Relaxed structures from a DFT study of the B20 CoSi(001) / 2.6 O atoms per nm² / B20 CoSi(001) junction

They can include metastable forms and reference structures, such as a clean host or a free molecule. Learned potentials proposed many of the starting structures, and made any amorphous part.

One of the parted halves (39 Co, 1 O and 40 Si atoms), relaxed in r2SCAN with the first 32 atoms held:
80
Lattice="8.7648 0 0 0 8.7648 0 0 0 34" pbc="T T F"
Si 4.366 0.942 24.148
Si 8.749 0.942 24.148
Co 0.851 3.18 24.101
Co 5.234 3.18 24.101
Si 4.366 5.324 24.148
Si 8.749 5.324 24.148
Co 0.851 7.563 24.101
Co 5.234 7.563 24.101
Co 2.128 0.989 25.016
Co 6.51 0.989 25.016
Si 2.996 3.133 24.969
Si 7.378 3.133 24.969
Co 2.128 5.371 25.016
Co 6.51 5.371 25.016
Si 2.996 7.516 24.969
Si 7.378 7.516 24.969
Co 4.319 0.074 26.292
Co 8.702 0.074 26.292
Si 0.804 2.313 26.34
Si 5.187 2.313 26.34
Co 4.319 4.457 26.292
Co 8.702 4.457 26.292
Si 0.804 6.695 26.34
Si 5.187 6.695 26.34
Si 2.175 0.122 27.16
Si 6.557 0.122 27.16
Co 3.043 2.266 27.207
Co 7.425 2.266 27.207
Si 2.175 4.504 27.16
Si 6.557 4.504 27.16
Co 3.043 6.648 27.207
Co 7.425 6.648 27.207
O 5.588 3.623 16.646
Si 5.06 2.308 17.563
Si 0.758 6.572 17.641
Si 5.133 6.847 17.583
Co 8.7 0 17.699
Co 4.277 0.168 17.666
Si 0.763 2.199 17.652
Co 8.754 4.398 17.708
Si 6.487 4.338 17.912
Si 6.489 0.141 18.179
Si 2.125 0.118 18.263
Si 2.233 4.479 18.289
Co 7.273 6.529 18.374
Co 7.412 2.213 18.518
Co 2.972 2.284 18.494
Co 3.046 6.624 18.458
Co 5.257 3.23 19.689
Si 4.395 5.325 19.696
Co 0.846 7.521 19.743
Si 8.75 0.919 19.778
Si 4.354 0.976 19.778
Co 0.869 3.16 19.767
Si 8.725 5.307 19.763
Co 5.236 7.59 19.756
Si 7.371 7.509 20.529
Co 2.111 0.998 20.649
Co 6.48 1.001 20.636
Si 3.007 3.166 20.568
Si 7.37 3.155 20.57
Co 2.116 5.388 20.634
Si 2.991 7.531 20.569
Co 6.485 5.38 20.65
Co 4.316 0.083 21.917
Co 8.693 0.063 21.91
Co 4.329 4.463 21.898
Co 8.702 4.46 21.927
Si 0.798 2.312 21.966
Si 5.189 2.323 21.957
Si 0.797 6.689 21.959
Si 5.18 6.702 21.954
Si 2.174 0.127 22.777
Si 6.558 0.122 22.77
Co 3.047 2.275 22.818
Co 7.423 2.27 22.82
Si 2.179 4.51 22.767
Si 6.56 4.509 22.774
Co 3.044 6.654 22.819
Co 7.423 6.656 22.819

One of the parted halves (40 Co and 40 Si atoms), relaxed in r2SCAN with the first 32 atoms held:
80
Lattice="8.7648 0 0 0 8.7648 0 0 0 34" pbc="T T F"
Si 0.047 0.868 6.547
Si 4.429 0.868 6.547
Co 0.915 3.106 6.5
Co 5.297 3.106 6.5
Si 0.047 5.25 6.547
Si 4.429 5.25 6.547
Co 0.915 7.488 6.5
Co 5.297 7.488 6.5
Co 2.191 0.915 7.415
Co 6.574 0.915 7.415
Si 3.059 3.059 7.368
Si 7.441 3.059 7.368
Co 2.191 5.297 7.415
Co 6.574 5.297 7.415
Si 3.059 7.441 7.368
Si 7.441 7.441 7.368
Co 0 0 8.691
Co 4.382 0 8.691
Si 0.868 2.238 8.738
Si 5.25 2.238 8.738
Co 0 4.382 8.691
Co 4.382 4.382 8.691
Si 0.868 6.621 8.738
Si 5.25 6.621 8.738
Si 2.238 0.047 9.559
Si 6.621 0.047 9.559
Co 3.106 2.191 9.606
Co 7.488 2.191 9.606
Si 2.238 4.429 9.559
Si 6.621 4.429 9.559
Co 3.106 6.574 9.606
Co 7.488 6.574 9.606
Si 0.049 0.864 10.936
Si 4.43 0.864 10.936
Co 0.914 3.101 10.889
Co 5.296 3.102 10.889
Si 0.048 5.246 10.936
Si 4.43 5.247 10.936
Co 0.914 7.483 10.889
Co 5.296 7.484 10.889
Si 3.058 3.06 11.748
Si 7.44 3.06 11.749
Si 3.058 7.443 11.749
Si 7.44 7.442 11.749
Co 2.193 0.911 11.79
Co 6.575 0.912 11.79
Co 2.193 5.294 11.79
Co 6.575 5.294 11.79
Si 0.873 2.231 13.137
Si 5.254 2.231 13.136
Co 4.373 4.381 13.079
Co 8.756 4.381 13.078
Si 0.872 6.613 13.137
Si 5.254 6.614 13.137
Co 4.373 8.763 13.079
Co 8.756 8.763 13.078
Si 2.238 0.056 13.948
Si 6.62 0.057 13.948
Si 2.239 4.439 13.949
Si 6.621 4.438 13.948
Co 3.118 2.208 13.959
Co 7.5 2.209 13.958
Co 3.117 6.592 13.959
Co 7.5 6.591 13.959
Co 0.878 3.119 15.245
Co 5.261 3.119 15.245
Co 0.878 7.502 15.245
Co 5.261 7.502 15.245
Si 0.039 0.891 15.462
Si 4.421 0.891 15.465
Si 0.04 5.274 15.462
Si 4.422 5.274 15.464
Co 2.226 0.952 16.038
Co 6.609 0.953 16.036
Co 2.227 5.334 16.037
Co 6.61 5.335 16.036
Si 3.033 3.152 16.079
Si 7.415 3.153 16.079
Si 3.033 7.535 16.08
Si 7.416 7.536 16.079

One of the parted halves (39 Co, 2 O and 39 Si atoms), relaxed in r2SCAN with the first 32 atoms held:
80
Lattice="8.7648 0 0 0 8.7648 0 0 0 34" pbc="T T F"
Si 4.366 0.942 24.148
Si 8.749 0.942 24.148
Co 0.851 3.18 24.101
Co 5.234 3.18 24.101
Si 4.366 5.324 24.148
Si 8.749 5.324 24.148
Co 0.851 7.563 24.101
Co 5.234 7.563 24.101
Co 2.128 0.989 25.016
Co 6.51 0.989 25.016
Si 2.996 3.133 24.969
Si 7.378 3.133 24.969
Co 2.128 5.371 25.016
Co 6.51 5.371 25.016
Si 2.996 7.516 24.969
Si 7.378 7.516 24.969
Co 4.319 0.074 26.292
Co 8.702 0.074 26.292
Si 0.804 2.313 26.34
Si 5.187 2.313 26.34
Co 4.319 4.457 26.292
Co 8.702 4.457 26.292
Si 0.804 6.695 26.34
Si 5.187 6.695 26.34
Si 2.175 0.122 27.16
Si 6.557 0.122 27.16
Co 3.043 2.266 27.207
Co 7.425 2.266 27.207
Si 2.175 4.504 27.16
Si 6.557 4.504 27.16
Co 3.043 6.648 27.207
Co 7.425 6.648 27.207
O 5.686 3.166 16.261
Si 6.804 4.062 17.104
O 6.018 5.504 17.439
Si 5.162 2.188 17.546
Co 0.155 4.3 17.635
Si 0.858 6.574 17.649
Si 0.829 2.126 17.674
Co 8.731 8.763 17.712
Co 4.313 0.098 17.751
Si 6.534 0.13 18.246
Si 2.159 0.098 18.26
Si 2.376 4.538 18.433
Co 3.018 2.288 18.463
Co 7.439 2.253 18.499
Co 7.441 6.586 18.486
Co 3.035 6.666 18.577
Si 4.983 5.47 18.832
Co 5.229 3.259 19.649
Si 8.714 5.238 19.722
Co 5.271 7.585 19.713
Si 8.758 0.936 19.794
Si 4.353 0.973 19.785
Co 0.907 3.149 19.775
Co 0.838 7.542 19.757
Si 7.329 3.194 20.533
Co 6.489 1.016 20.631
Si 3.052 3.199 20.553
Co 6.469 5.402 20.635
Si 3.022 7.483 20.599
Si 7.368 7.52 20.572
Co 2.135 0.991 20.661
Co 2.037 5.39 20.67
Co 4.323 0.091 21.914
Co 8.692 0.079 21.922
Si 5.192 2.352 21.933
Co 8.689 4.446 21.917
Co 4.328 4.453 21.939
Si 5.156 6.685 21.92
Si 0.809 2.316 21.963
Si 0.779 6.701 21.967
Si 2.18 0.125 22.777
Si 6.55 0.128 22.769
Co 3.057 2.273 22.826
Co 7.426 2.276 22.813
Si 2.185 4.505 22.768
Si 6.547 4.514 22.764
Co 3.042 6.649 22.823
Co 7.42 6.652 22.824

One of the parted halves (40 Co, 1 O and 40 Si atoms), relaxed in r2SCAN with the first 32 atoms held:
81
Lattice="8.7648 0 0 0 8.7648 0 0 0 34" pbc="T T F"
Si 0.047 0.868 6.547
Si 4.429 0.868 6.547
Co 0.915 3.106 6.5
Co 5.297 3.106 6.5
Si 0.047 5.25 6.547
Si 4.429 5.25 6.547
Co 0.915 7.488 6.5
Co 5.297 7.488 6.5
Co 2.191 0.915 7.415
Co 6.574 0.915 7.415
Si 3.059 3.059 7.368
Si 7.441 3.059 7.368
Co 2.191 5.297 7.415
Co 6.574 5.297 7.415
Si 3.059 7.441 7.368
Si 7.441 7.441 7.368
Co 0 0 8.691
Co 4.382 0 8.691
Si 0.868 2.238 8.738
Si 5.25 2.238 8.738
Co 0 4.382 8.691
Co 4.382 4.382 8.691
Si 0.868 6.621 8.738
Si 5.25 6.621 8.738
Si 2.238 0.047 9.559
Si 6.621 0.047 9.559
Co 3.106 2.191 9.606
Co 7.488 2.191 9.606
Si 2.238 4.429 9.559
Si 6.621 4.429 9.559
Co 3.106 6.574 9.606
Co 7.488 6.574 9.606
Si 0.051 0.865 10.937
Si 4.429 0.864 10.933
Co 0.921 3.097 10.891
Co 5.292 3.1 10.894
Si 0.046 5.243 10.931
Si 4.429 5.247 10.938
Co 0.916 7.483 10.887
Co 5.293 7.481 10.884
Si 7.437 3.059 11.743
Si 3.055 7.434 11.749
Si 7.432 7.445 11.742
Co 2.196 0.915 11.812
Co 6.572 0.914 11.78
Si 3.062 3.049 11.764
Co 2.19 5.289 11.793
Co 6.568 5.3 11.789
Si 0.879 2.222 13.147
Si 5.234 2.218 13.143
Co 4.355 4.387 13.079
Co 8.756 4.371 13.066
Si 0.861 6.605 13.123
Co 4.353 8.757 13.057
Co 8.745 8.754 13.068
Si 5.245 6.626 13.162
Si 6.591 0.064 13.934
Co 7.502 2.212 13.943
Si 2.227 4.423 13.945
Si 6.622 4.449 13.929
Co 7.485 6.599 13.946
Si 2.245 0.027 13.973
Co 3.125 2.156 14.033
Co 3.11 6.576 13.965
Co 5.285 3.159 15.203
Co 0.849 7.462 15.222
Co 0.891 3.099 15.253
Co 5.211 7.572 15.292
Si 0.012 0.857 15.397
Si 0.031 5.248 15.435
Si 4.406 5.29 15.501
Si 4.393 0.998 15.762
Co 6.617 0.975 16.01
Co 6.603 5.357 16.019
Co 2.096 0.797 16.126
Si 3.046 3.177 16.135
Si 7.419 3.166 16.055
Co 2.202 5.29 16.057
Si 2.991 7.455 16.106
Si 7.39 7.546 16.058
O 3.456 1.801 17.109

One of the parted halves (39 Co, 1 O and 39 Si atoms), relaxed in r2SCAN with the first 32 atoms held:
79
Lattice="8.7648 0 0 0 8.7648 0 0 0 34" pbc="T T F"
Si 4.366 0.942 24.148
Si 8.749 0.942 24.148
Co 0.851 3.18 24.101
Co 5.234 3.18 24.101
Si 4.366 5.324 24.148
Si 8.749 5.324 24.148
Co 0.851 7.563 24.101
Co 5.234 7.563 24.101
Co 2.128 0.989 25.016
Co 6.51 0.989 25.016
Si 2.996 3.133 24.969
Si 7.378 3.133 24.969
Co 2.128 5.371 25.016
Co 6.51 5.371 25.016
Si 2.996 7.516 24.969
Si 7.378 7.516 24.969
Co 4.319 0.074 26.292
Co 8.702 0.074 26.292
Si 0.804 2.313 26.34
Si 5.187 2.313 26.34
Co 4.319 4.457 26.292
Co 8.702 4.457 26.292
Si 0.804 6.695 26.34
Si 5.187 6.695 26.34
Si 2.175 0.122 27.16
Si 6.557 0.122 27.16
Co 3.043 2.266 27.207
Co 7.425 2.266 27.207
Si 2.175 4.504 27.16
Si 6.557 4.504 27.16
Co 3.043 6.648 27.207
Co 7.425 6.648 27.207
O 5.592 3.665 16.685
Si 5.091 2.312 17.573
Co 8.691 0.002 17.704
Co 4.294 0.183 17.706
Si 0.752 2.181 17.662
Co 0.025 4.373 17.687
Si 0.774 6.589 17.655
Si 6.524 4.361 17.936
Si 2.129 0.128 18.246
Si 6.505 0.086 18.253
Si 2.228 4.515 18.342
Co 7.387 6.496 18.448
Co 7.393 2.214 18.523
Co 2.978 2.297 18.488
Co 2.96 6.675 18.541
Si 4.433 5.355 19.605
Co 5.249 3.231 19.697
Co 5.224 7.544 19.682
Si 8.739 0.921 19.785
Si 4.349 0.958 19.774
Co 0.871 3.158 19.772
Si 8.74 5.304 19.765
Co 0.854 7.555 19.78
Si 7.359 7.504 20.526
Co 6.473 0.987 20.638
Si 7.364 3.147 20.574
Si 3.01 3.165 20.567
Co 6.475 5.38 20.646
Si 2.997 7.526 20.591
Co 2.113 0.993 20.658
Co 2.096 5.388 20.654
Co 4.318 0.084 21.914
Co 8.689 0.068 21.916
Co 4.331 4.467 21.877
Co 8.696 4.457 21.921
Si 5.176 6.709 21.93
Si 0.798 2.313 21.968
Si 5.188 2.327 21.954
Si 0.792 6.697 21.967
Si 2.174 0.126 22.781
Si 6.555 0.12 22.772
Co 3.048 2.277 22.819
Co 7.421 2.269 22.821
Si 2.186 4.507 22.772
Si 6.555 4.511 22.773
Co 3.05 6.651 22.821
Co 7.42 6.656 22.82

One of the parted halves (40 Co, 1 O and 39 Si atoms), relaxed in r2SCAN with the first 32 atoms held:
80
Lattice="8.7648 0 0 0 8.7648 0 0 0 34" pbc="T T F"
Si 0.047 0.868 6.547
Si 4.429 0.868 6.547
Co 0.915 3.106 6.5
Co 5.297 3.106 6.5
Si 0.047 5.25 6.547
Si 4.429 5.25 6.547
Co 0.915 7.488 6.5
Co 5.297 7.488 6.5
Co 2.191 0.915 7.415
Co 6.574 0.915 7.415
Si 3.059 3.059 7.368
Si 7.441 3.059 7.368
Co 2.191 5.297 7.415
Co 6.574 5.297 7.415
Si 3.059 7.441 7.368
Si 7.441 7.441 7.368
Co 0 0 8.691
Co 4.382 0 8.691
Si 0.868 2.238 8.738
Si 5.25 2.238 8.738
Co 0 4.382 8.691
Co 4.382 4.382 8.691
Si 0.868 6.621 8.738
Si 5.25 6.621 8.738
Si 2.238 0.047 9.559
Si 6.621 0.047 9.559
Co 3.106 2.191 9.606
Co 7.488 2.191 9.606
Si 2.238 4.429 9.559
Si 6.621 4.429 9.559
Co 3.106 6.574 9.606
Co 7.488 6.574 9.606
Si 0.042 0.861 10.935
Si 4.43 0.865 10.933
Co 0.911 3.101 10.889
Co 5.303 3.098 10.885
Si 0.045 5.242 10.941
Si 4.435 5.249 10.926
Co 0.915 7.481 10.888
Co 5.302 7.484 10.892
Si 3.052 3.052 11.748
Co 2.187 0.912 11.794
Co 6.564 0.917 11.796
Si 7.435 3.061 11.757
Co 2.188 5.287 11.796
Co 6.576 5.295 11.787
Si 3.06 7.434 11.751
Si 7.437 7.44 11.754
Co 4.364 4.371 13.029
Co 4.361 0.007 13.066
Si 0.855 2.228 13.132
Co 8.743 4.374 13.093
Si 0.867 6.597 13.134
Co 8.754 8.756 13.072
Si 5.243 2.241 13.162
Si 5.238 6.586 13.165
Si 2.232 0.027 13.931
Si 6.619 0.048 13.933
Co 3.121 6.579 13.931
Co 3.11 2.184 13.969
Co 7.476 2.207 13.968
Si 2.28 4.436 13.968
Si 6.573 4.46 13.958
Co 7.501 6.572 13.959
Co 0.862 3.106 15.241
Co 0.9 7.46 15.241
Co 5.281 7.559 15.207
Co 5.274 3.169 15.283
Si 0.013 0.848 15.461
Si 4.396 0.871 15.513
Si 0.085 5.265 15.497
Co 6.596 0.942 16.028
Co 2.312 5.325 16.032
Co 6.685 5.301 16.034
Si 3.102 7.499 16.025
Co 2.179 0.843 16.057
Si 2.869 2.909 16.142
Si 7.434 3.111 16.085
Si 7.418 7.525 16.067
O 3.892 4.096 16.572

One of the parted halves (39 Co, 1 O and 40 Si atoms), relaxed in r2SCAN with the first 32 atoms held:
80
Lattice="8.7648 0 0 0 8.7648 0 0 0 34" pbc="T T F"
Si 4.366 0.942 24.148
Si 8.749 0.942 24.148
Co 0.851 3.18 24.101
Co 5.234 3.18 24.101
Si 4.366 5.324 24.148
Si 8.749 5.324 24.148
Co 0.851 7.563 24.101
Co 5.234 7.563 24.101
Co 2.128 0.989 25.016
Co 6.51 0.989 25.016
Si 2.996 3.133 24.969
Si 7.378 3.133 24.969
Co 2.128 5.371 25.016
Co 6.51 5.371 25.016
Si 2.996 7.516 24.969
Si 7.378 7.516 24.969
Co 4.319 0.074 26.292
Co 8.702 0.074 26.292
Si 0.804 2.313 26.34
Si 5.187 2.313 26.34
Co 4.319 4.457 26.292
Co 8.702 4.457 26.292
Si 0.804 6.695 26.34
Si 5.187 6.695 26.34
Si 2.175 0.122 27.16
Si 6.557 0.122 27.16
Co 3.043 2.266 27.207
Co 7.425 2.266 27.207
Si 2.175 4.504 27.16
Si 6.557 4.504 27.16
Co 3.043 6.648 27.207
Co 7.425 6.648 27.207
O 5.577 5.228 16.921
Si 0.774 2.194 17.621
Si 0.803 6.611 17.647
Si 5.041 6.657 17.594
Co 8.719 0.036 17.685
Si 5.177 2.062 17.664
Co 0.044 4.408 17.676
Co 4.303 8.763 17.688
Si 6.57 4.507 18.115
Si 6.539 0.038 18.226
Si 2.134 0.098 18.24
Si 2.255 4.473 18.303
Co 3.024 2.259 18.445
Co 7.342 2.284 18.393
Co 2.996 6.618 18.522
Co 7.454 6.65 18.528
Co 0.856 3.138 19.74
Co 5.241 3.207 19.677
Co 5.228 7.52 19.742
Si 4.34 0.926 19.784
Si 8.724 0.947 19.751
Si 0.013 5.304 19.757
Si 4.331 5.294 19.772
Co 0.884 7.574 19.784
Si 3.008 3.143 20.55
Si 7.373 3.143 20.547
Co 2.11 1 20.646
Co 6.484 1.004 20.612
Co 6.483 5.36 20.591
Si 2.993 7.526 20.607
Si 7.369 7.524 20.577
Co 2.115 5.369 20.658
Co 4.322 0.079 21.925
Co 8.69 0.084 21.908
Si 5.187 2.316 21.95
Co 4.327 4.449 21.922
Co 8.695 4.459 21.916
Si 0.798 2.319 21.957
Si 0.797 6.697 21.968
Si 5.187 6.685 21.955
Si 2.171 0.129 22.778
Si 6.553 0.129 22.768
Co 3.046 2.272 22.816
Co 7.422 2.27 22.813
Si 2.178 4.503 22.779
Si 6.559 4.506 22.762
Co 3.044 6.651 22.827
Co 7.415 6.653 22.815

One of the parted halves (40 Co and 40 Si atoms), relaxed in r2SCAN with the first 32 atoms held:
80
Lattice="8.7648 0 0 0 8.7648 0 0 0 34" pbc="T T F"
Si 0.047 0.868 6.547
Si 4.429 0.868 6.547
Co 0.915 3.106 6.5
Co 5.297 3.106 6.5
Si 0.047 5.25 6.547
Si 4.429 5.25 6.547
Co 0.915 7.488 6.5
Co 5.297 7.488 6.5
Co 2.191 0.915 7.415
Co 6.574 0.915 7.415
Si 3.059 3.059 7.368
Si 7.441 3.059 7.368
Co 2.191 5.297 7.415
Co 6.574 5.297 7.415
Si 3.059 7.441 7.368
Si 7.441 7.441 7.368
Co 0 0 8.691
Co 4.382 0 8.691
Si 0.868 2.238 8.738
Si 5.25 2.238 8.738
Co 0 4.382 8.691
Co 4.382 4.382 8.691
Si 0.868 6.621 8.738
Si 5.25 6.621 8.738
Si 2.238 0.047 9.559
Si 6.621 0.047 9.559
Co 3.106 2.191 9.606
Co 7.488 2.191 9.606
Si 2.238 4.429 9.559
Si 6.621 4.429 9.559
Co 3.106 6.574 9.606
Co 7.488 6.574 9.606
Si 0.049 0.87 10.949
Si 4.431 0.871 10.949
Co 0.917 3.109 10.892
Co 5.3 3.109 10.892
Si 0.048 5.253 10.949
Si 4.431 5.253 10.949
Co 0.917 7.491 10.892
Co 5.3 7.492 10.892
Co 2.191 0.917 11.808
Co 6.573 0.917 11.808
Si 3.058 3.062 11.758
Si 7.44 3.062 11.758
Co 2.191 5.299 11.808
Co 6.573 5.299 11.808
Si 3.057 7.444 11.757
Si 7.44 7.444 11.758
Co 4.371 4.372 13.089
Co 8.753 4.372 13.089
Co 4.371 8.754 13.089
Co 8.753 8.754 13.089
Si 0.879 2.232 13.158
Si 5.261 2.232 13.157
Si 0.879 6.614 13.158
Si 5.261 6.614 13.158
Si 2.245 0.055 13.972
Si 6.627 0.055 13.972
Co 3.126 2.208 13.981
Co 7.508 2.208 13.981
Si 2.245 4.437 13.972
Si 6.627 4.437 13.972
Co 3.126 6.591 13.981
Co 7.508 6.591 13.981
Co 0.885 3.141 15.258
Co 5.267 3.141 15.258
Co 0.885 7.523 15.258
Co 5.267 7.523 15.258
Si 0.012 0.905 15.524
Si 4.395 0.905 15.525
Si 0.013 5.287 15.523
Si 4.395 5.287 15.524
Co 2.207 0.965 16.097
Co 6.589 0.965 16.097
Si 3.026 3.137 16.144
Si 7.408 3.138 16.143
Co 2.207 5.347 16.097
Co 6.59 5.347 16.097
Si 3.026 7.52 16.144
Si 7.408 7.52 16.144

One of the parted halves (39 Co, 2 O and 39 Si atoms, net moment 8.5 μB), relaxed in r2SCAN with the first 32 atoms held:
80
Lattice="8.7648 0 0 0 8.7648 0 0 0 34" pbc="T T F"
Si 4.366 0.942 24.148
Si 8.749 0.942 24.148
Co 0.851 3.18 24.101
Co 5.234 3.18 24.101
Si 4.366 5.324 24.148
Si 8.749 5.324 24.148
Co 0.851 7.563 24.101
Co 5.234 7.563 24.101
Co 2.128 0.989 25.016
Co 6.51 0.989 25.016
Si 2.996 3.133 24.969
Si 7.378 3.133 24.969
Co 2.128 5.371 25.016
Co 6.51 5.371 25.016
Si 2.996 7.516 24.969
Si 7.378 7.516 24.969
Co 4.319 0.074 26.292
Co 8.702 0.074 26.292
Si 0.804 2.313 26.34
Si 5.187 2.313 26.34
Co 4.319 4.457 26.292
Co 8.702 4.457 26.292
Si 0.804 6.695 26.34
Si 5.187 6.695 26.34
Si 2.175 0.122 27.16
Si 6.557 0.122 27.16
Co 3.043 2.266 27.207
Co 7.425 2.266 27.207
Si 2.175 4.504 27.16
Si 6.557 4.504 27.16
Co 3.043 6.648 27.207
Co 7.425 6.648 27.207
O 5.712 3.112 16.227
Si 6.803 4.048 17.079
O 5.974 5.469 17.358
Si 5.187 2.161 17.521
Co 8.736 0 17.642
Si 0.856 2.122 17.614
Co 0.177 4.286 17.564
Si 0.879 6.605 17.59
Co 4.339 0.015 17.68
Si 2.157 0.059 18.19
Si 6.557 0.125 18.206
Si 2.457 4.522 18.398
Co 7.44 6.619 18.429
Co 3.036 2.25 18.453
Co 7.456 2.244 18.474
Co 3.025 6.654 18.566
Si 4.991 5.488 18.775
Co 5.247 3.254 19.629
Co 0.931 3.171 19.737
Si 8.731 5.267 19.67
Co 5.268 7.621 19.704
Si 0.007 0.942 19.754
Si 4.356 0.978 19.774
Co 0.877 7.577 19.765
Si 3.063 3.201 20.527
Si 7.342 3.208 20.49
Si 7.386 7.516 20.536
Co 6.497 1.018 20.627
Co 6.469 5.411 20.608
Si 3.029 7.48 20.58
Co 2.137 1.011 20.674
Co 2.052 5.384 20.669
Co 4.32 0.088 21.89
Co 8.696 0.09 21.884
Si 0.806 2.333 21.938
Si 5.207 2.351 21.908
Co 4.324 4.446 21.929
Co 8.689 4.446 21.878
Si 5.167 6.686 21.903
Si 0.783 6.704 21.953
Si 6.558 4.513 22.743
Si 2.182 0.115 22.775
Si 6.559 0.113 22.758
Co 3.094 2.264 22.809
Co 7.434 2.26 22.801
Si 2.175 4.497 22.761
Co 3.054 6.628 22.813
Co 7.428 6.644 22.81
